Relaxed surfaces of SbSn5Te4 (R-3m)

Miller indices refer to the conventional cell with roughly a = 4.4 Å, c = 54.5 Å. A slab's termination, or an adsorbate's site, needn't be the most stable one. Unless it was free, the lattice is the bulk crystal's, which may come from another functional.

A (1 0 -1 10) slab (4 Sb, 20 Sn and 16 Te atoms), relaxed in r2SCAN+rVV10 with the first 20 atoms held:
40
Lattice="4.4216 0 0 0 22.1994 0 0 0 23.8624" pbc="T T F"
Sn 2.211 11.194 10.324
Sn 2.211 15.707 10.273
Te 0 0.021 10.376
Sn 2.211 2.198 10.406
Te 0 4.469 10.37
Sn 2.211 6.696 10.365
Te 0 8.924 10.359
Te 0 13.372 10.354
Sb 0 17.796 10.365
Sn 2.211 19.885 10.456
Sn 0 17.908 13.406
Te 2.211 2.223 13.509
Sn 0 4.4 13.539
Te 2.211 6.67 13.503
Sn 0 8.898 13.498
Te 2.211 11.126 13.492
Sn 0 13.396 13.457
Te 2.211 15.573 13.487
Sb 2.211 19.998 13.498
Sn 0 22.087 13.589
Te 2.211 2.293 7.341
Te 2.211 6.752 7.312
Te 2.211 11.201 7.286
Sb 2.211 15.599 7.299
Te 2.211 20.035 7.34
Sn 0 4.395 7.405
Sn 0 8.905 7.392
Sn 0 13.447 7.394
Sn 0 17.626 7.449
Sn 0 22.104 7.419
Sn 2.211 15.69 16.444
Sn 2.211 20.168 16.413
Sn 2.211 2.147 16.469
Sn 2.211 6.689 16.47
Sn 2.211 11.199 16.457
Te 0 13.301 16.521
Te 0 17.758 16.522
Te 0 4.393 16.576
Te 0 8.842 16.55
Sb 0 22.194 16.563

A (2 1 -3 10) slab (8 Sb, 40 Sn and 32 Te atoms), relaxed in r2SCAN+rVV10:
80
Lattice="11.6985 0 0 1.6712 18.7926 0 0 0 24.1536" pbc="T T F"
Te 5.868 2.565 7.131
Te 10.941 6.402 7.079
Sb 2.541 17.61 7.075
Te 4.3 10.207 7.162
Te 9.382 13.928 7.224
Sn 8.239 4.455 7.277
Sn 1.631 8.248 7.348
Sn 6.736 12.023 7.446
Sn 3.252 0.664 7.494
Sn 11.721 15.845 7.585
Te 6.711 6.738 8.364
Te 11.8 10.518 8.429
Te 1.661 2.922 8.473
Sn 4.227 4.639 8.496
Sn 9.28 8.47 8.484
Te 5.189 14.277 8.502
Sb 10.066 18.096 8.493
Sn 2.66 12.282 8.6
Sn 11.055 0.698 8.708
Sn 7.749 16.042 8.737
Sn 11.6 5.296 9.733
Sn 6.61 1.412 9.827
Te 9.152 3.387 9.845
Sn 4.973 9.112 9.813
Sn 3.29 16.772 9.758
Sn 10.04 12.894 9.904
Te 2.497 7.168 9.951
Te 7.569 10.911 10.042
Sb 5.917 18.33 10.006
Te 12.587 14.695 10.155
Sn 7.473 5.584 11.104
Te 4.954 3.79 11.222
Te 9.993 7.54 11.203
Sn 12.526 9.425 11.181
Sn 10.831 17.137 11.185
Sn 2.534 1.695 11.261
Te 3.35 11.305 11.307
Sn 5.878 13.241 11.275
Te 8.407 15.037 11.423
Sb 1.733 18.739 11.442
Sb 7.458 0.425 12.711
Te 0.785 4.127 12.731
Te 5.842 7.859 12.847
Sn 3.314 5.923 12.879
Te 4.238 15.374 12.932
Sn 6.658 17.47 12.893
Sn 10.06 2.027 12.969
Sn 8.364 9.739 12.973
Te 10.897 11.624 12.951
Sn 1.719 13.58 13.05
Te 8.303 4.47 13.998
Sb 3.275 0.835 14.147
Te 1.623 8.253 14.111
Sn 10.85 6.27 14.249
Te 6.695 11.996 14.203
Sn 4.219 10.052 14.341
Te 11.738 15.777 14.309
Sn 2.581 17.752 14.327
Sn 5.902 2.392 14.395
Sn 9.29 13.868 14.421
Sn 1.443 3.122 15.417
Sn 9.835 18.466 15.446
Sn 6.531 6.883 15.554
Sb 10.824 1.068 15.661
Te 4.003 4.887 15.651
Te 9.09 8.647 15.725
Sn 11.61 10.694 15.669
Sn 4.965 14.525 15.658
Te 7.531 16.242 15.681
Te 2.481 12.426 15.79
Sn 9.17 3.319 16.568
Sn 2.455 7.141 16.707
Sn 5.94 18.501 16.66
Sn 7.561 10.916 16.805
Te 11.508 5.236 16.929
Sn 12.651 14.709 16.877
Te 4.892 8.958 16.991
Te 3.324 16.599 17.023
Sb 6.651 1.554 17.079
Te 9.949 12.762 17.075

A (0001) slab (2 Sb, 10 Sn and 8 Te atoms), relaxed in r2SCAN+rVV10:
20
Lattice="4.4216 0 0 0 7.6585 0 0 0 32.4428" pbc="T T F"
Sn 0 0.043 7.385
Te 2.211 6.352 8.834
Te 0 2.487 8.936
Sn 2.211 1.286 10.65
Sn 0 5.111 10.965
Te 2.211 3.81 12.568
Te 0 7.61 12.611
Sn 2.211 6.411 14.537
Sn 0 2.557 14.588
Sb 2.211 1.276 16.221
Sb 0 5.106 16.221
Sn 2.211 3.8 17.906
Sn 0 7.654 17.855
Te 0 2.602 19.832
Te 2.211 6.401 19.875
Sn 0 5.101 21.478
Sn 2.211 1.267 21.793
Te 0 0.066 23.507
Te 2.211 3.859 23.609
Sn 0 2.51 25.058

A (10-17) slab (6 Sb, 30 Sn and 24 Te atoms), relaxed in r2SCAN+rVV10:
60
Lattice="4.4216 0 0 0 40.4831 0 0 0 24.588" pbc="T T F"
Sb 0 0.103 6.919
Sn 2.211 1.809 7.642
Te 0 4.408 7.746
Sn 0 22.365 7.79
Te 2.211 24.339 7.87
Sn 2.211 6.414 8.183
Sn 0 26.872 8.414
Te 0 8.812 8.481
Te 2.211 28.937 8.528
Sn 2.211 10.871 8.938
Sn 0 31.227 9.029
Te 0 13.2 9.224
Te 2.211 33.351 9.196
Sn 0 35.637 9.642
Sn 2.211 15.299 9.712
Te 2.211 37.761 9.818
Sn 0 40.058 9.786
Te 0 17.555 9.956
Sb 2.211 1.588 10.548
Sn 2.211 19.698 10.47
Sn 0 3.63 10.707
Sb 0 21.862 10.706
Sn 2.211 23.876 10.975
Te 2.211 6.019 11.159
Te 0 26.24 11.272
Sn 0 8.182 11.521
Sn 2.211 28.336 11.673
Te 2.211 10.448 11.909
Te 0 30.663 11.974
Sn 0 12.656 12.294
Sn 2.211 32.898 12.294
Te 0 35.132 12.614
Te 2.211 14.865 12.679
Sn 2.211 37.46 12.915
Sn 0 17.13 13.067
Te 0 39.556 13.316
Te 2.211 19.293 13.429
Sn 2.211 1.437 13.613
Sb 0 3.451 13.882
Sn 0 21.683 13.881
Sb 2.211 23.725 14.04
Sn 2.211 5.615 14.118
Te 0 7.757 14.632
Sn 0 25.738 14.802
Te 2.211 28.035 14.77
Sn 2.211 10.013 14.876
Sn 0 30.158 14.946
Te 0 12.112 15.364
Te 2.211 32.444 15.392
Sn 0 34.568 15.559
Sn 2.211 14.441 15.65
Te 0 16.501 16.107
Te 2.211 36.859 16.06
Sn 0 38.924 16.173
Sn 2.211 18.898 16.405
Te 2.211 0.974 16.718
Sn 0 2.948 16.798
Te 0 20.905 16.841
Sn 2.211 23.503 16.946
Sb 0 25.209 17.669

A (10-14) slab (3 Sb, 15 Sn and 12 Te atoms), relaxed in r2SCAN+rVV10:
30
Lattice="4.4216 0 0 0 18.8668 0 0 0 24.6121" pbc="T T F"
Te 0 12.8 7.172
Sn 0 3.019 7.395
Te 2.211 4.981 7.746
Sn 2.211 14.622 8.037
Sb 0 16.982 8.481
Sn 0 7.442 8.792
Te 2.211 9.412 9.287
Sn 2.211 18.672 9.502
Sn 0 11.682 9.878
Te 0 2.158 10.185
Sn 2.211 4.195 10.718
Te 2.211 13.639 10.835
Sn 0 15.984 11.227
Te 0 6.331 11.519
Sn 2.211 8.397 12.306
Sb 2.211 17.831 12.306
Te 0 10.463 13.093
Sn 0 0.811 13.386
Te 2.211 3.155 13.777
Sn 2.211 12.599 13.894
Te 0 14.636 14.427
Sn 0 5.113 14.734
Sn 2.211 16.989 15.11
Te 2.211 7.383 15.325
Sn 0 9.352 15.82
Sb 0 18.679 16.131
Sn 2.211 2.172 16.575
Te 2.211 11.813 16.866
Sn 0 13.776 17.217
Te 0 3.994 17.441
